Relaxed structures from a DFT study of F on O's site in amorphous In-Ga-Zn oxide (In:Ga:Zn = 4:2:3)

They can include metastable forms and reference structures, such as a clean host or a free molecule. Learned potentials proposed many of the starting structures, and made any amorphous part.

A periodic cell (FGa16In32O95Zn24, charge +1), relaxed in r2SCAN:
168
Lattice="12.9624 0 0 0 12.9624 0 0 0 12.9624" pbc="T T T"
O 4.296 2.318 0.006
Ga 0.798 9.047 0.037
In 1.06 5.653 0.303
O 2.351 10.035 0.311
Zn 4.587 4.279 0.586
Zn 1.558 11.833 0.647
Zn 2.641 1.637 0.664
O 9.495 12.26 0.662
O 12.648 11.985 0.753
In 6.282 1.729 0.942
O 9.713 5.115 0.934
Zn 5.026 11.752 0.886
Ga 9.582 1.093 0.984
O 12.873 4.078 1.183
O 7.596 7.564 1.202
O 3.155 12.7 1.173
In 9.735 7.318 1.33
O 4.048 7.364 1.334
O 12.444 9.034 1.268
In 7.458 9.624 1.344
In 11.006 10.747 1.358
O 11.231 1.665 1.47
O 6.272 3.675 1.502
Zn 5.911 6.682 1.456
O 1.056 1.778 1.757
Zn 3.473 9.201 1.777
O 5.245 10.059 1.851
Zn 11.181 4.737 2.014
O 9.548 9.396 2.093
O 5.586 0.152 2.185
O 8.195 1.283 2.207
O 1.141 6.366 2.191
O 3.742 4.409 2.445
In 12.626 0.272 2.554
O 11.183 6.744 2.717
Ga 0.387 3.191 2.974
In 3.073 6.404 2.955
In 0.052 7.946 3.015
Zn 7.34 12.652 2.994
O 2.209 8.732 3.177
O 7.522 10.76 3.186
O 11.154 11.902 3.165
In 3.387 12.72 3.207
Ga 6.272 4.15 3.257
O 6.067 5.975 3.266
O 11.773 4.029 3.713
Ga 3.418 3.216 3.823
O 1.32 12.134 3.801
Zn 8.63 1.941 4.023
O 7.889 3.749 3.999
Zn 9.054 9.745 4.023
O 12.906 1.687 4.132
O 1.707 3.844 4.14
In 5.697 10.205 4.07
O 3.237 1.428 4.359
Zn 11.227 5.825 4.443
O 12.594 9.473 4.406
Zn 1.756 10.221 4.373
O 3.86 11.114 4.407
O 5.161 3.261 4.51
Ga 6.633 7.11 4.572
O 8.22 8.059 4.632
O 5.202 8.259 4.582
O 7.384 0.515 4.811
O 2.94 6.308 5.007
O 12.922 6.665 5.024
In 11.718 11.301 5.07
Zn 11.555 2.572 5.2
In 1.295 0.613 5.493
In 5.744 1.577 5.593
O 9.715 2.259 5.583
O 9.68 10.813 5.587
In 1.272 5.193 5.675
O 9.92 5.623 5.785
In 8.246 4.298 5.918
O 6.388 10.918 5.933
In 3.587 8.042 5.953
Zn 8.027 11.934 5.961
O 12.332 0 6.157
O 6.976 6.136 6.157
O 1.847 9.261 6.184
In 12.889 8.352 6.273
Zn 4.169 11.39 6.393
In 8.915 7.379 6.532
O 12.578 3.793 6.551
O 4.847 0.27 6.885
O 7.015 2.712 6.889
O 2.35 12.137 6.872
O 1.921 1.89 7.026
O 12.352 10.302 7.029
O 10.882 7.921 7.062
Zn 10.983 4.634 7.244
O 4.328 9.595 7.209
In 9.05 1.844 7.611
O 1.944 4.71 7.609
O 4.354 6.772 7.557
O 8.361 9.232 7.607
Zn 6.378 9.873 7.584
In 10.341 9.956 7.621
O 9.213 3.961 7.744
Ga 0.893 3.17 7.818
O 7.982 12.891 7.843
Zn 3.209 0.74 7.914
Ga 6.303 6.476 7.944
In 1.259 10.733 7.92
Zn 11.841 12.901 8.02
O 0.294 7.59 8.284
O 10.862 1.548 8.479
O 8.22 6.56 8.48
Zn 5.977 12.843 8.487
Ga 6.54 3.124 8.666
O 5.799 4.805 8.696
In 3.641 5.144 8.722
O 10.482 11.661 8.723
Ga 11.491 7.304 8.845
O 6.184 8.18 8.768
O 11.009 5.508 8.985
In 4.12 8.518 9.033
O 5.56 1.679 9.143
O 5.78 11.072 9.162
Ga 8.82 12.051 9.281
O 0.261 12.177 9.26
Zn 8.997 4.987 9.4
O 0.412 2.671 9.486
O 2.218 9.582 9.465
O 8.085 2.652 9.636
In 8.288 8.408 9.624
O 10.428 8.716 9.578
O 3.201 0.5 9.833
Zn 11.45 2.247 10.096
O 3.485 3.54 10.085
O 3.153 6.798 10.054
In 1.159 7.669 10.206
In 1.224 0.874 10.333
O 8.294 10.592 10.305
Zn 11.931 5.164 10.686
O 12.14 7.153 10.742
O 8.932 0.065 10.863
In 4.516 1.732 10.923
In 6.237 10.172 11.018
Ga 8.01 1.631 11.141
O 0.783 5.06 11.239
O 4.35 9.084 11.177
In 2.896 10.647 11.201
Ga 2.181 3.892 11.285
O 8.505 5.129 11.252
O 7.181 8.298 11.345
In 12.351 11.704 11.317
O 12.189 0.883 11.374
Ga 11.129 8.745 11.379
O 12.941 9.574 11.391
O 11.147 3.588 11.568
O 1.533 12.109 11.643
O 6.41 1.197 11.893
F 4.66 11.726 11.893
O 1.598 2.276 12.02
Zn 7.419 6.55 12.041
O 10.631 10.603 11.986
Ga 8.913 11.476 12.009
In 3.869 7.01 12.124
O 1.674 7.542 12.339
Ga 9.501 4.117 12.399
O 9.936 7.846 12.361
O 2.982 4.986 12.635
O 5.617 5.912 12.603
O 8.882 2.337 12.652
O 7.2 10.975 12.765
In 12.559 2.333 12.927

A periodic cell (FGa16In32O95Zn24, charge +1), relaxed in HSE06:
168
Lattice="12.9624 0 0 0 12.9624 0 0 0 12.9624" pbc="T T T"
Ga 0.802 9.033 0.041
In 1.059 5.652 0.305
O 2.357 10.016 0.306
Zn 4.568 4.269 0.609
Zn 1.563 11.81 0.638
O 9.507 12.255 0.644
Zn 2.627 1.62 0.657
O 12.654 11.982 0.75
In 6.27 1.733 0.936
O 9.711 5.124 0.923
Zn 4.987 11.749 0.91
Ga 9.582 1.085 0.971
O 12.876 4.081 1.182
O 7.591 7.605 1.237
O 3.136 12.696 1.205
O 4.04 7.348 1.342
In 9.714 7.328 1.328
O 12.466 9.058 1.284
O 11.233 1.653 1.449
In 7.463 9.65 1.365
In 11.011 10.75 1.353
O 6.245 3.656 1.531
Zn 5.921 6.696 1.463
O 1.036 1.78 1.755
Zn 3.479 9.187 1.785
O 5.244 10.062 1.87
Zn 11.194 4.77 1.996
O 9.552 9.413 2.088
O 5.592 0.162 2.158
O 8.205 1.281 2.197
O 1.133 6.391 2.174
In 12.616 0.278 2.545
O 3.748 4.418 2.482
O 11.172 6.761 2.711
Ga 0.368 3.185 2.976
In 3.049 6.402 2.954
In 0.044 7.956 3.014
Zn 7.324 12.665 2.991
O 2.198 8.733 3.172
O 7.511 10.765 3.199
O 11.183 11.887 3.158
In 3.348 12.711 3.229
Ga 6.23 4.145 3.281
O 6.081 5.974 3.274
O 11.759 4.033 3.7
Ga 3.389 3.209 3.837
O 1.307 12.122 3.815
Zn 8.62 1.947 4.02
O 7.838 3.733 4.034
Zn 9.049 9.736 4.022
O 12.883 1.681 4.127
O 1.685 3.863 4.131
In 5.697 10.204 4.085
O 3.154 1.43 4.322
Zn 11.234 5.833 4.437
O 12.594 9.461 4.421
Zn 1.742 10.204 4.382
O 3.877 11.128 4.407
O 5.13 3.222 4.523
Ga 6.639 7.107 4.579
O 8.226 8.05 4.646
O 5.22 8.267 4.61
O 7.383 0.516 4.811
O 2.929 6.329 4.999
O 12.926 6.664 5.036
In 11.72 11.288 5.062
Zn 11.546 2.6 5.19
In 1.27 0.605 5.487
In 5.785 1.588 5.623
O 9.709 2.266 5.588
O 9.693 10.807 5.578
In 1.28 5.2 5.675
O 9.918 5.627 5.78
In 8.258 4.302 5.922
O 6.39 10.917 5.938
In 3.595 8.041 5.961
Zn 8.03 11.933 5.965
O 6.982 6.131 6.16
O 1.856 9.248 6.186
O 12.34 12.923 6.157
In 12.903 8.348 6.279
Zn 4.161 11.392 6.396
In 8.923 7.376 6.533
O 12.579 3.806 6.554
O 4.847 0.287 6.878
O 7.026 2.727 6.9
O 2.344 12.131 6.885
O 1.899 1.882 7.002
O 12.367 10.282 7.04
O 10.889 7.917 7.061
Zn 10.986 4.654 7.246
O 4.32 9.592 7.222
In 9.057 1.855 7.617
O 1.967 4.693 7.589
O 4.348 6.773 7.561
O 8.377 9.224 7.595
Zn 6.374 9.877 7.59
In 10.351 9.945 7.604
O 9.22 3.963 7.74
Ga 0.897 3.167 7.804
O 7.983 12.907 7.842
Zn 3.199 0.751 7.898
Ga 6.304 6.474 7.937
In 1.255 10.738 7.93
Zn 11.834 12.89 8.023
O 0.307 7.585 8.279
O 10.847 1.53 8.495
O 8.222 6.565 8.47
Zn 5.977 12.851 8.488
Ga 6.545 3.132 8.671
O 5.794 4.809 8.692
In 3.638 5.156 8.723
O 6.184 8.175 8.75
O 10.454 11.653 8.675
Ga 11.506 7.311 8.843
O 11.016 5.522 8.987
In 4.129 8.513 9.034
O 5.564 1.692 9.149
O 5.802 11.075 9.179
Ga 8.814 12.046 9.269
O 0.255 12.172 9.276
Zn 9.011 5.003 9.391
O 0.423 2.656 9.467
O 2.225 9.585 9.468
O 8.084 2.647 9.629
In 8.304 8.413 9.594
O 10.438 8.711 9.575
O 3.192 0.565 9.825
Zn 11.473 2.236 10.098
O 3.491 3.581 10.104
O 3.15 6.806 10.055
In 1.17 7.691 10.195
In 1.225 0.871 10.338
O 8.308 10.582 10.289
Zn 11.939 5.177 10.688
O 12.168 7.168 10.724
O 8.903 0.054 10.853
In 4.515 1.769 10.914
In 6.261 10.145 11.011
Ga 8.011 1.633 11.136
O 8.507 5.11 11.243
O 4.365 9.07 11.167
In 2.905 10.613 11.215
Ga 2.181 3.892 11.302
O 0.777 5.043 11.267
O 7.208 8.27 11.303
In 12.379 11.707 11.34
O 12.213 0.88 11.385
Ga 11.146 8.756 11.37
O 12.954 9.578 11.402
O 11.152 3.592 11.567
O 1.563 12.094 11.633
O 6.405 1.247 11.891
F 4.66 11.694 11.914
O 1.588 2.28 12.021
Zn 7.368 6.508 11.974
O 10.652 10.616 11.966
Ga 8.928 11.465 11.993
In 3.853 6.998 12.132
O 1.674 7.536 12.331
Ga 9.507 4.115 12.397
O 10.004 7.845 12.384
O 8.898 2.333 12.638
O 5.599 5.919 12.611
O 2.972 4.99 12.652
O 7.234 10.93 12.744
In 12.558 2.342 12.928
O 4.279 2.318 12.958

A periodic cell (FGa16In32O95Zn24, charge -1), relaxed in r2SCAN:
168
Lattice="12.9624 0 0 0 12.9624 0 0 0 12.9624" pbc="T T T"
Ga 0.838 9.08 0.066
In 1.041 5.671 0.288
O 2.385 10.064 0.328
Zn 4.594 4.216 0.577
O 9.561 12.249 0.628
Zn 2.617 1.632 0.686
Zn 1.66 11.881 0.699
O 12.716 11.962 0.767
In 6.099 1.494 0.858
O 9.665 5.124 0.917
Ga 9.567 1.076 0.98
Zn 5.177 12.039 1.02
O 12.838 4.105 1.147
O 4.093 7.421 1.338
In 9.672 7.351 1.335
O 12.462 9.036 1.27
O 6.226 3.484 1.448
O 7.559 7.654 1.368
In 7.426 9.706 1.44
In 11.031 10.754 1.372
O 3.219 12.759 1.368
O 11.227 1.654 1.458
Zn 5.937 6.668 1.461
O 1.015 1.807 1.739
Zn 3.537 9.272 1.821
O 5.226 10.271 1.891
Zn 11.159 4.777 1.979
O 9.575 9.418 2.094
O 1.139 6.332 2.191
O 8.289 1.256 2.28
O 3.749 4.392 2.444
In 12.626 0.285 2.561
O 11.164 6.758 2.69
In 3.087 6.4 2.921
Ga 0.375 3.22 2.958
In 0.057 7.926 3.003
O 2.192 8.693 3.12
Zn 7.342 12.73 3.083
Ga 6.25 4.044 3.187
O 7.566 10.8 3.241
O 11.17 11.899 3.171
O 6.049 5.906 3.26
In 3.328 12.623 3.445
O 11.766 4.071 3.675
O 5.431 12.802 3.729
Ga 3.392 3.17 3.812
O 7.895 3.75 3.93
O 1.199 12.102 3.881
Zn 8.786 1.982 4
Zn 9.068 9.727 4.027
O 12.87 1.725 4.123
O 1.696 3.912 4.098
In 5.662 10.457 4.133
O 2.941 1.455 4.355
O 5.163 3.062 4.398
Zn 11.209 5.849 4.425
O 12.626 9.442 4.422
Zn 1.718 10.13 4.405
Ga 6.649 7.135 4.493
O 5.284 8.363 4.536
O 8.286 8.005 4.587
O 3.63 10.855 4.562
O 7.781 0.509 4.931
O 2.969 6.35 4.982
O 12.916 6.667 5.01
In 11.785 11.298 5.063
Zn 11.584 2.661 5.192
In 5.84 1.271 5.358
In 1.221 0.666 5.538
O 9.767 2.422 5.595
O 9.776 10.728 5.595
In 1.302 5.228 5.656
O 9.905 5.618 5.759
In 8.208 4.286 5.859
In 3.656 8.097 5.896
O 6.502 10.911 5.994
Zn 8.164 11.87 5.978
O 6.967 6.162 6.117
O 12.274 0.019 6.187
In 12.903 8.323 6.303
O 1.855 9.194 6.255
In 8.914 7.366 6.514
Zn 4.02 11.363 6.463
O 12.579 3.849 6.554
O 4.818 0.185 6.814
O 7 2.645 6.76
O 2.264 12.181 6.934
O 12.376 10.285 7.041
O 1.892 1.931 7.071
O 10.899 7.879 7.074
Zn 10.935 4.633 7.222
O 4.341 9.606 7.239
In 9.005 1.832 7.537
O 4.354 6.798 7.535
O 1.933 4.757 7.603
O 8.388 9.2 7.602
Zn 6.387 9.884 7.606
In 10.367 9.922 7.622
O 9.162 3.974 7.708
Ga 0.874 3.225 7.835
Zn 3.272 0.827 7.88
Ga 6.299 6.479 7.901
O 7.966 12.87 7.863
In 1.24 10.736 7.976
Zn 11.805 12.898 8.053
O 0.297 7.581 8.323
Zn 5.964 12.819 8.411
O 10.784 1.526 8.494
Ga 6.486 3.075 8.511
O 8.21 6.545 8.472
O 5.79 4.788 8.623
In 3.641 5.176 8.699
O 10.456 11.638 8.703
O 6.189 8.175 8.756
O 5.398 1.694 8.938
Ga 11.493 7.275 8.863
O 11.002 5.483 8.988
In 4.125 8.523 9.04
O 5.784 11.073 9.202
Ga 8.8 12.031 9.282
O 0.225 12.17 9.309
Zn 8.959 4.943 9.364
O 8.019 2.598 9.515
O 0.345 2.688 9.476
O 2.236 9.605 9.505
In 8.298 8.392 9.615
O 10.445 8.694 9.588
O 3.157 0.513 9.802
Zn 11.404 2.232 10.094
O 3.442 3.583 10.053
O 3.165 6.81 10.062
In 1.166 7.686 10.238
In 1.201 0.898 10.323
O 8.313 10.546 10.292
Zn 11.952 5.141 10.672
In 4.489 1.787 10.809
O 12.148 7.138 10.765
O 8.889 0.039 10.864
Ga 8.018 1.654 11.075
In 6.255 10.152 11.051
O 8.479 5.048 11.213
O 0.811 5.09 11.215
O 4.368 9.067 11.191
In 2.95 10.683 11.231
Ga 2.199 3.905 11.323
O 7.175 8.223 11.326
O 12.171 0.879 11.376
Ga 11.148 8.733 11.393
O 0.016 9.563 11.404
In 12.402 11.706 11.384
O 11.141 3.594 11.56
O 6.356 1.42 11.701
O 1.583 12.155 11.686
Zn 7.336 6.437 11.893
F 4.695 11.694 11.948
O 1.548 2.302 12.01
O 10.672 10.583 11.975
Ga 8.954 11.443 12.001
In 3.877 7.031 12.149
Ga 9.489 4.092 12.401
O 1.692 7.559 12.365
O 9.947 7.827 12.362
O 8.928 2.299 12.595
O 5.613 5.885 12.62
O 2.986 5.013 12.659
O 7.289 10.902 12.742
O 4.182 2.332 12.856
In 12.534 2.338 12.922

A periodic cell (FGa16In32O95Zn24, charge -1), relaxed in HSE06:
168
Lattice="12.9624 0 0 0 12.9624 0 0 0 12.9624" pbc="T T T"
Ga 0.834 9.064 0.069
In 1.043 5.667 0.293
O 2.385 10.041 0.323
Zn 4.576 4.215 0.6
O 9.569 12.241 0.612
Zn 2.607 1.615 0.679
Zn 1.664 11.855 0.692
In 6.07 1.5 0.842
O 12.72 11.957 0.763
O 9.67 5.13 0.909
Ga 9.571 1.066 0.975
Zn 5.157 12.038 1.02
O 12.844 4.107 1.151
O 4.082 7.41 1.343
In 9.662 7.364 1.34
O 12.477 9.058 1.286
O 11.237 1.636 1.435
O 7.56 7.688 1.389
In 11.034 10.759 1.369
O 3.201 12.753 1.381
O 6.198 3.468 1.476
Zn 5.943 6.689 1.466
In 7.432 9.728 1.451
O 1.004 1.81 1.74
Zn 3.542 9.264 1.825
O 5.227 10.273 1.904
Zn 11.174 4.805 1.97
O 9.577 9.434 2.092
O 1.126 6.362 2.175
O 8.322 1.24 2.291
O 3.738 4.413 2.469
In 12.63 0.287 2.554
O 11.155 6.776 2.693
In 3.061 6.411 2.92
Ga 0.365 3.212 2.963
In 0.05 7.942 3.007
O 2.184 8.696 3.117
Zn 7.326 12.744 3.087
Ga 6.242 4.045 3.206
O 7.555 10.804 3.247
O 11.205 11.887 3.164
O 6.076 5.908 3.261
In 3.334 12.634 3.45
O 11.761 4.074 3.668
O 5.422 12.817 3.744
Ga 3.382 3.18 3.825
O 1.215 12.109 3.877
Zn 8.777 1.98 4.014
O 7.879 3.741 3.955
Zn 9.056 9.72 4.03
O 12.854 1.717 4.121
O 1.683 3.917 4.101
In 5.66 10.459 4.14
O 2.917 1.463 4.329
O 5.149 3.063 4.413
Zn 11.218 5.853 4.426
O 12.627 9.438 4.437
Zn 1.729 10.13 4.41
Ga 6.65 7.134 4.504
O 8.285 8 4.606
O 5.291 8.366 4.56
O 3.64 10.868 4.556
O 7.762 0.515 4.939
O 2.96 6.365 4.974
O 12.923 6.667 5.024
In 11.781 11.286 5.058
Zn 11.582 2.682 5.188
In 5.838 1.276 5.366
In 1.213 0.653 5.521
O 9.769 2.414 5.611
O 9.782 10.73 5.59
In 1.309 5.233 5.653
O 9.903 5.618 5.759
In 8.216 4.283 5.867
In 3.659 8.094 5.904
O 6.501 10.904 5.992
Zn 8.156 11.876 5.982
O 6.971 6.156 6.12
O 1.865 9.184 6.249
O 12.294 12.94 6.185
In 12.918 8.324 6.307
In 8.921 7.358 6.516
Zn 4.014 11.359 6.465
O 12.579 3.857 6.56
O 4.815 0.192 6.814
O 7.004 2.653 6.764
O 2.26 12.168 6.946
O 1.878 1.918 7.039
O 10.904 7.878 7.071
O 12.385 10.266 7.056
Zn 10.935 4.645 7.227
O 4.332 9.598 7.251
In 9.005 1.841 7.548
O 4.347 6.795 7.537
O 1.956 4.734 7.579
O 8.4 9.19 7.591
Zn 6.38 9.884 7.609
In 10.371 9.913 7.606
O 9.163 3.975 7.709
Ga 0.881 3.213 7.817
Zn 3.256 0.826 7.868
Ga 6.297 6.474 7.895
O 7.969 12.88 7.865
In 1.23 10.745 7.989
Zn 11.796 12.889 8.051
O 0.307 7.578 8.318
Zn 5.967 12.825 8.41
O 10.766 1.508 8.51
Ga 6.487 3.078 8.508
O 8.208 6.549 8.463
O 5.781 4.788 8.617
In 3.634 5.185 8.698
O 6.185 8.166 8.741
O 10.433 11.628 8.664
O 5.404 1.703 8.944
Ga 11.506 7.282 8.858
O 11.005 5.496 8.99
In 4.13 8.515 9.039
O 5.806 11.071 9.211
Ga 8.798 12.028 9.275
O 0.218 12.167 9.323
Zn 8.969 4.958 9.359
O 8.014 2.594 9.511
O 0.357 2.667 9.454
O 2.239 9.61 9.508
In 8.309 8.395 9.586
O 10.448 8.686 9.584
O 3.145 0.577 9.797
Zn 11.427 2.221 10.094
O 3.444 3.62 10.069
O 3.155 6.818 10.059
In 1.171 7.709 10.227
In 1.199 0.892 10.332
O 8.323 10.538 10.28
Zn 11.951 5.154 10.678
O 12.17 7.152 10.746
In 4.486 1.824 10.798
O 8.854 0.03 10.858
In 6.274 10.125 11.037
Ga 8.011 1.658 11.074
O 8.48 5.034 11.21
O 0.797 5.066 11.249
O 4.38 9.048 11.18
In 2.954 10.644 11.247
Ga 2.197 3.902 11.338
O 7.202 8.202 11.288
O 12.193 0.876 11.385
Ga 11.158 8.743 11.383
O 0.023 9.565 11.414
In 12.422 11.707 11.402
O 11.142 3.596 11.559
O 6.344 1.478 11.698
O 1.605 12.132 11.675
Zn 7.298 6.407 11.845
F 4.691 11.659 11.947
O 1.538 2.302 12.011
O 10.686 10.595 11.953
Ga 8.961 11.435 11.989
In 3.859 7.021 12.154
Ga 9.491 4.088 12.403
O 1.687 7.552 12.354
O 10.012 7.826 12.391
O 8.937 2.293 12.588
O 5.597 5.901 12.626
O 2.977 5.02 12.668
O 7.308 10.862 12.723
O 4.162 2.344 12.844
In 12.534 2.348 12.922
